Relaxed structures: F-43m ZnSe(110) on C2/m Ga2O3(100)

3 cells of ZnSe(110) on 4 of Ga2O3(100), with [001] along [001]; the film is strained by +2.9% and +1.5% in the plane and −1.5% along its normal. The learned potential PET-MAD placed the film on the substrate, for up to three pairs of terminations. DFT then relaxed up to 6 Å on each side of the interface, with the rest of the substrate held and the rest of the film rigid, and the same atoms of each slab alone.

The interface (64 Ga, 96 O, 30 Se and 30 Zn atoms), relaxed in r2SCAN+rVV10:
220
Lattice="0 5.807 0 -12.1587 0 0 0 0 56" pbc="T T F"
O -10.641 1.219 6.982
O -7.601 1.219 6.982
O -4.562 1.219 6.982
O -1.522 1.219 6.982
O -10.639 4.522 7.001
O -7.599 4.522 7.001
O -4.56 4.522 7.001
O -1.52 4.522 7.001
Ga -9.121 5.777 7.259
Ga -6.081 5.777 7.259
Ga -3.042 5.777 7.259
Ga -0.002 5.777 7.259
Ga -10.639 2.866 7.86
Ga -7.6 2.866 7.86
Ga -4.56 2.866 7.86
Ga -1.52 2.866 7.86
O -9.12 2.854 8.922
O -6.08 2.854 8.922
O -3.04 2.854 8.922
O 0 2.854 8.922
O -9.119 5.8 9.15
O -6.079 5.8 9.15
O -3.04 5.8 9.15
O 0 5.8 9.15
Ga -10.639 5.769 10.165
Ga -7.599 5.769 10.165
Ga -4.559 5.769 10.165
Ga -1.52 5.769 10.165
Ga -9.121 2.958 10.871
Ga -6.081 2.958 10.871
Ga -3.042 2.958 10.871
Ga -0.002 2.958 10.871
O -10.641 4.153 11.006
O -7.601 4.153 11.006
O -4.561 4.153 11.006
O -1.522 4.153 11.006
O -10.64 1.573 11.075
O -7.6 1.573 11.075
O -4.561 1.573 11.075
O -1.521 1.573 11.075
O -9.119 2.749 12.894
O -6.079 2.749 12.894
O -3.04 2.749 12.894
O 0 2.749 12.894
O -9.119 0.141 12.982
O -6.079 0.141 12.982
O -3.04 0.141 12.982
O 0 0.141 12.982
Ga -10.639 1.353 13.062
Ga -7.599 1.353 13.062
Ga -4.559 1.353 13.062
Ga -1.52 1.353 13.062
Ga -9.119 4.341 13.87
Ga -6.079 4.341 13.87
Ga -3.04 4.341 13.87
Ga 0 4.341 13.87
O -10.639 4.299 14.909
O -7.599 4.299 14.909
O -4.559 4.299 14.909
O -1.52 4.299 14.909
O -10.639 1.485 14.992
O -7.599 1.485 14.992
O -4.559 1.485 14.992
O -1.52 1.485 14.992
Ga -9.119 1.442 16.031
Ga -6.079 1.442 16.031
Ga -3.04 1.442 16.031
Ga 0 1.442 16.031
Ga -10.639 4.431 16.839
Ga -7.599 4.431 16.839
Ga -4.559 4.431 16.839
Ga -1.52 4.431 16.839
O -9.119 5.643 16.919
O -6.079 5.643 16.919
O -3.04 5.643 16.919
O 0 5.643 16.919
O -9.119 3.035 17.007
O -6.079 3.035 17.007
O -3.04 3.035 17.007
O 0 3.035 17.007
O -10.639 4.206 18.835
O -7.599 4.206 18.835
O -4.559 4.206 18.835
O -1.52 4.206 18.835
O -10.639 1.599 18.924
O -7.599 1.599 18.924
O -4.559 1.599 18.924
O -1.52 1.599 18.924
Ga -9.119 2.811 19.003
Ga -6.079 2.811 19.003
Ga -3.04 2.811 19.003
Ga 0 2.811 19.003
Ga -10.639 5.799 19.811
Ga -7.599 5.799 19.811
Ga -4.559 5.799 19.811
Ga -1.52 5.799 19.811
O -9.119 5.756 20.85
O -6.079 5.756 20.85
O -3.04 5.756 20.85
O 0 5.756 20.85
O -9.119 2.943 20.934
O -6.079 2.943 20.934
O -3.04 2.943 20.934
O 0 2.943 20.934
Ga -10.639 2.9 21.973
Ga -7.599 2.9 21.973
Ga -4.559 2.9 21.973
Ga -1.52 2.9 21.973
Ga -9.119 0.081 22.78
Ga -6.079 0.081 22.78
Ga -3.04 0.081 22.78
Ga 0 0.081 22.78
O -10.639 1.293 22.86
O -7.599 1.293 22.86
O -4.559 1.293 22.86
O -1.52 1.293 22.86
O -10.639 4.492 22.948
O -7.599 4.492 22.948
O -4.559 4.492 22.948
O -1.52 4.492 22.948
O -9.091 5.656 24.748
O -0.028 5.656 24.748
O -9.085 3.072 24.809
O -0.033 3.072 24.809
O -6.05 5.678 24.799
O -3.068 5.678 24.799
O -6.044 3.063 24.915
O -3.074 3.062 24.915
Ga -10.639 4.248 24.903
Ga -7.577 4.273 24.943
Ga -1.541 4.272 24.943
Ga -4.559 4.293 24.991
Ga -9.078 1.459 25.655
Ga -0.041 1.459 25.655
Ga -6.044 1.454 25.798
Ga -3.075 1.454 25.798
O -10.639 1.455 26.594
O -7.598 1.416 26.753
O -1.521 1.415 26.752
O -10.638 4.409 26.785
O -4.559 1.375 26.912
O -7.575 4.405 26.871
O -1.543 4.404 26.87
O -4.559 4.402 26.998
Ga -12.139 4.408 27.842
Ga -9.138 4.409 27.843
Ga -6.117 4.361 27.99
Ga -3 4.359 27.99
Ga -10.639 1.514 28.464
O -12.078 0.21 28.734
O -9.199 0.21 28.735
Ga -7.705 1.5 28.669
Ga -1.414 1.498 28.667
O -12.1 2.778 28.692
O -9.178 2.779 28.694
O -6.158 2.709 28.843
O -2.962 2.707 28.842
Ga -4.561 1.589 28.859
O -6.25 0.07 29.101
O -2.865 0.067 29.102
Zn -6.527 0.01 31.195
Zn -2.588 0.009 31.193
Se -8.535 1.364 31.366
Se -4.557 1.383 31.37
Se -0.58 1.364 31.367
Zn -10.636 0.26 31.662
Se -6.564 4.295 33.129
Se -2.551 4.296 33.129
Zn -8.543 2.872 33.233
Zn -0.573 2.872 33.233
Se -10.637 4.218 33.203
Zn -4.557 2.919 33.258
Zn -10.637 5.752 35.148
Zn -6.586 5.765 35.123
Zn -2.529 5.765 35.123
Se -8.611 1.373 35.181
Se -4.557 1.378 35.161
Se -0.504 1.373 35.181
Zn -8.61 2.864 37.111
Zn -4.557 2.864 37.111
Zn -0.504 2.864 37.111
Se -10.637 4.29 37.111
Se -6.584 4.29 37.111
Se -2.531 4.29 37.111
Se -8.61 1.387 39.076
Se -4.557 1.387 39.076
Se -0.504 1.387 39.076
Zn -10.636 5.767 39.077
Zn -6.584 5.767 39.077
Zn -2.531 5.767 39.077
Zn -8.61 2.864 41.042
Zn -4.557 2.864 41.042
Zn -0.504 2.864 41.042
Se -10.637 4.29 41.042
Se -6.584 4.29 41.042
Se -2.531 4.29 41.042
Se -8.61 1.387 43.008
Se -4.557 1.387 43.008
Se -0.504 1.387 43.008
Zn -10.636 5.767 43.008
Zn -6.584 5.767 43.008
Zn -2.531 5.767 43.008
Zn -8.608 2.873 44.949
Zn -4.556 2.873 44.949
Zn -0.503 2.873 44.949
Se -10.636 4.306 44.986
Se -6.583 4.306 44.986
Se -2.53 4.306 44.986
Se -8.61 1.386 46.928
Se -4.557 1.386 46.928
Se -0.504 1.386 46.928
Zn -10.635 5.766 47.005
Zn -6.582 5.766 47.005
Zn -2.529 5.766 47.005
Zn -8.613 3.283 48.404
Zn -4.56 3.283 48.404
Zn -0.507 3.283 48.404
Se -10.638 4.395 49.018
Se -6.585 4.395 49.018
Se -2.532 4.395 49.018

The strained slab of F-43m ZnSe(110) alone (30 Se and 30 Zn atoms), relaxed in r2SCAN+rVV10:
60
Lattice="0 5.807 0 -12.1587 0 0 0 0 32" pbc="T T F"
Se -8.611 1.482 7.041
Se -4.559 1.483 7.04
Se -0.506 1.481 7.045
Zn -10.639 0.37 7.655
Zn -6.586 0.372 7.656
Zn -2.534 0.372 7.656
Zn -8.609 2.854 9.055
Zn -4.556 2.854 9.055
Zn -0.503 2.854 9.056
Se -10.637 4.281 9.132
Se -6.585 4.28 9.132
Se -2.531 4.28 9.133
Se -8.61 1.395 11.075
Se -4.558 1.395 11.075
Se -0.505 1.394 11.075
Zn -10.635 5.768 11.11
Zn -6.582 5.769 11.111
Zn -2.53 5.769 11.111
Zn -8.61 2.853 13.052
Zn -4.557 2.853 13.052
Zn -0.504 2.853 13.052
Se -10.637 4.28 13.052
Se -6.584 4.28 13.052
Se -2.531 4.28 13.052
Se -8.61 1.376 15.018
Se -4.558 1.376 15.018
Se -0.505 1.376 15.018
Zn -10.637 5.757 15.018
Zn -6.584 5.757 15.018
Zn -2.531 5.757 15.018
Zn -8.61 2.853 16.984
Zn -4.557 2.853 16.984
Zn -0.504 2.853 16.984
Se -10.637 4.28 16.983
Se -6.584 4.28 16.983
Se -2.531 4.28 16.983
Se -8.61 1.376 18.949
Se -4.558 1.376 18.949
Se -0.505 1.376 18.949
Zn -10.637 5.757 18.95
Zn -6.584 5.757 18.95
Zn -2.531 5.757 18.95
Zn -8.609 2.863 20.891
Zn -4.556 2.863 20.891
Zn -0.503 2.863 20.891
Se -10.636 4.296 20.927
Se -6.583 4.296 20.927
Se -2.53 4.296 20.927
Se -8.611 1.376 22.87
Se -4.558 1.376 22.87
Se -0.505 1.376 22.87
Zn -10.635 5.755 22.946
Zn -6.582 5.755 22.946
Zn -2.529 5.755 22.946
Zn -8.613 3.272 24.346
Zn -4.56 3.272 24.346
Zn -0.507 3.272 24.346
Se -10.638 4.385 24.96
Se -6.585 4.385 24.96
Se -2.532 4.385 24.96
